Relaxed structures: P-3m1 La2O2S(0001) on P43212 Y2Ge2O7(100)

6 cells of La2O2S(0001) on 1 of Y2Ge2O7(100), with [1-100] along [010]; the film is strained by +2.1% and −2.9% in the plane and +0.5% along its normal. The learned potential PET-MAD placed the film on the substrate, for up to three pairs of terminations. DFT then relaxed up to 6 Å on each side of the interface, with the rest of the substrate held and the rest of the film rigid, and the same atoms of each slab alone.

The slab of P43212 Y2Ge2O7(100) alone (24 Ge, 84 O and 24 Y atoms), relaxed in r2SCAN+rVV10:
132
Lattice="6.7994 0 0 0 12.379 0 0 0 34.56" pbc="T T F"
O 4.095 4.238 6.875
O 2.82 0.354 7.058
O 1.221 5.357 7.559
Ge 2.633 4.259 7.825
O 1.651 2.837 8.114
Y 5.716 4.999 8.09
Ge 2.457 1.242 8.402
O 3.617 7.754 8.515
O 6.208 6.939 8.948
Y 1.788 6.932 9.021
O 2.72 10.573 9.023
O 3.441 5.028 9.274
O 3.705 1.739 9.608
O 1.204 0.707 9.667
Ge 4.83 7.75 9.726
O 5.506 11.833 9.811
Ge 4.061 10.835 10.046
Y 5.859 1.573 10.062
O 6.214 3.999 10.07
Y 0.821 10.841 10.069
O 5.117 9.383 10.345
O 1.137 8.63 10.366
O 1.316 6.149 11.181
O 4.412 6.825 11.203
Ge 0.575 4.497 11.401
Y 4.114 4.566 11.416
O 2.058 3.616 11.52
O 3.151 11.497 11.461
Y 2.445 1.353 11.6
Ge 1.04 7.813 11.871
O 0.225 1.57 11.993
O 4.523 2.222 12.058
O 0.516 10.812 12.261
O 6.197 4.62 12.647
O 2.303 8.404 12.932
O 6.585 7.752 13.03
Ge 5.76 1.616 13.181
Y 4.401 7.608 13.349
O 4.652 9.835 13.476
Y 2.554 10.703 13.505
Ge 6.121 10.763 13.543
O 3.828 5.309 13.601
O 5.456 0 13.847
O 2.427 0.551 13.755
O 2.056 3.095 14.559
O 5.827 2.544 14.651
O 0.428 10.165 14.806
Ge 2.722 4.71 14.863
Y 5.954 4.771 14.902
O 1.252 5.638 14.93
Y 1.001 7.866 15.058
Ge 2.36 1.479 15.225
O 3.186 7.721 15.377
O 5.702 7.07 15.475
O 2.873 10.847 15.689
O 3.926 4.658 16.117
O 1.097 0.88 16.331
O 3.614 1.532 16.429
Ge 4.439 7.669 16.581
Y 5.798 1.676 16.748
Ge 4.078 10.9 16.943
Y 0.845 10.961 16.904
O 5.547 11.828 16.876
O 6.371 3.975 17
O 0.973 8.733 17.155
O 4.743 9.284 17.247
O 1.344 6.189 17.959
O 4.372 6.74 18.051
O 2.971 11.499 18.206
O 2.148 3.646 18.33
Y 4.245 4.513 18.301
Ge 0.678 4.574 18.263
Y 2.398 1.418 18.457
Ge 1.04 7.805 18.625
O 0.214 1.563 18.776
O 4.497 2.215 18.874
O 0.526 10.816 19.089
O 6.273 4.627 19.517
O 2.303 8.404 19.731
O 6.585 7.752 19.829
Ge 5.76 1.616 19.981
Y 4.401 7.608 20.148
O 4.652 9.835 20.275
Y 2.554 10.703 20.304
Ge 6.121 10.763 20.342
O 3.828 5.309 20.4
O 5.456 0 20.646
O 2.427 0.551 20.555
O 2.056 3.095 21.359
O 5.827 2.544 21.45
O 0.428 10.165 21.605
Ge 2.722 4.71 21.663
Y 5.954 4.771 21.701
O 1.252 5.638 21.73
Y 1.001 7.866 21.857
Ge 2.36 1.479 22.024
O 3.182 7.759 22.195
O 5.686 7.144 22.256
O 2.85 10.821 22.505
O 3.938 4.724 22.888
O 1.075 0.76 22.99
O 3.622 1.479 23.203
O 5.551 11.615 23.162
Y 5.803 1.414 23.446
Ge 4.451 7.772 23.362
Y 0.785 10.844 23.689
Ge 3.994 11.109 23.806
O 6.232 4.403 24.074
O 0.966 8.531 24.102
O 4.653 9.388 24.176
O 2.145 3.575 24.842
O 4.431 6.92 24.883
Y 4.006 4.748 25.005
O 2.569 11.267 24.96
O 4.646 0.157 25.248
O 0.219 1.674 25.294
Ge 0.723 4.475 25.258
Y 2.573 1.395 25.378
O 1.664 6.009 25.418
Ge 1.259 7.757 25.684
O 4.445 2.796 25.944
O 6.791 10.872 26.116
Y 4.825 8.716 26.309
O 2.579 8.57 26.521
Ge 6.018 2.323 26.561
O 6.663 7.779 26.704
Ge 5.448 11.892 26.67
O 6.789 3.935 26.816
Y 2.105 10.919 27.078
O 2.266 0.527 27.24
O 4.387 10.661 27.362
O 5.813 0.946 27.675

The strained slab of P-3m1 La2O2S(0001) alone (36 La, 36 O and 18 S atoms), relaxed in r2SCAN+rVV10:
90
Lattice="6.7994 0 0 0 12.379 0 0 0 33.6" pbc="T T F"
O 5.288 0.231 7.299
O 1.889 2.294 7.299
O 5.288 4.357 7.299
O 1.889 6.42 7.299
O 5.288 8.483 7.299
O 1.889 10.546 7.299
La 0.763 0.232 7.876
La 4.163 2.295 7.876
La 0.763 4.359 7.876
La 4.163 6.422 7.876
La 0.763 8.485 7.876
La 4.163 10.548 7.876
S 3.034 0.232 9.83
S 6.434 2.296 9.83
S 3.034 4.359 9.83
S 6.434 6.422 9.83
S 3.034 8.485 9.83
S 6.434 10.548 9.83
La 5.308 0.234 11.782
La 1.909 2.297 11.782
La 5.308 4.36 11.782
La 1.909 6.423 11.782
La 5.308 8.486 11.782
La 1.909 10.549 11.782
O 0.81 0.234 12.425
O 4.209 2.297 12.425
O 0.81 4.36 12.425
O 4.209 6.423 12.425
O 0.81 8.486 12.425
O 4.209 10.55 12.425
O 5.29 0.236 14.209
O 1.89 2.299 14.209
O 5.29 4.362 14.209
O 1.89 6.425 14.209
O 5.29 8.488 14.209
O 1.89 10.552 14.209
La 0.786 0.235 14.848
La 4.186 2.299 14.848
La 0.786 4.362 14.848
La 4.186 6.425 14.848
La 0.786 8.488 14.848
La 4.186 10.551 14.848
S 3.05 0.234 16.8
S 6.449 2.297 16.8
S 3.05 4.36 16.8
S 6.449 6.423 16.8
S 3.05 8.486 16.8
S 6.449 10.55 16.8
La 5.313 0.233 18.752
La 1.913 2.296 18.752
La 5.313 4.359 18.752
La 1.913 6.422 18.752
La 5.313 8.485 18.752
La 1.913 10.549 18.752
O 0.81 0.234 19.391
O 4.209 2.297 19.391
O 0.81 4.36 19.391
O 4.209 6.423 19.391
O 0.81 8.486 19.391
O 4.209 10.55 19.391
O 5.29 0.236 21.175
O 1.89 2.299 21.175
O 5.29 4.362 21.175
O 1.89 6.425 21.175
O 5.29 8.488 21.175
O 1.89 10.552 21.175
La 0.794 0.233 21.811
La 4.194 2.296 21.811
La 0.794 4.36 21.811
La 4.194 6.423 21.811
La 0.794 8.486 21.811
La 4.194 10.549 21.811
S 3.067 0.232 23.775
S 6.466 2.295 23.775
S 3.067 4.358 23.775
S 6.466 6.421 23.775
S 3.067 8.485 23.775
S 6.466 10.548 23.775
La 5.334 0.229 25.748
La 1.934 2.292 25.748
La 5.334 4.355 25.748
La 1.934 6.419 25.748
La 5.334 8.482 25.748
La 1.934 10.545 25.748
O 0.807 0.226 26.326
O 4.207 2.29 26.326
O 0.807 4.353 26.326
O 4.207 6.416 26.326
O 0.807 8.479 26.326
O 4.207 10.542 26.326
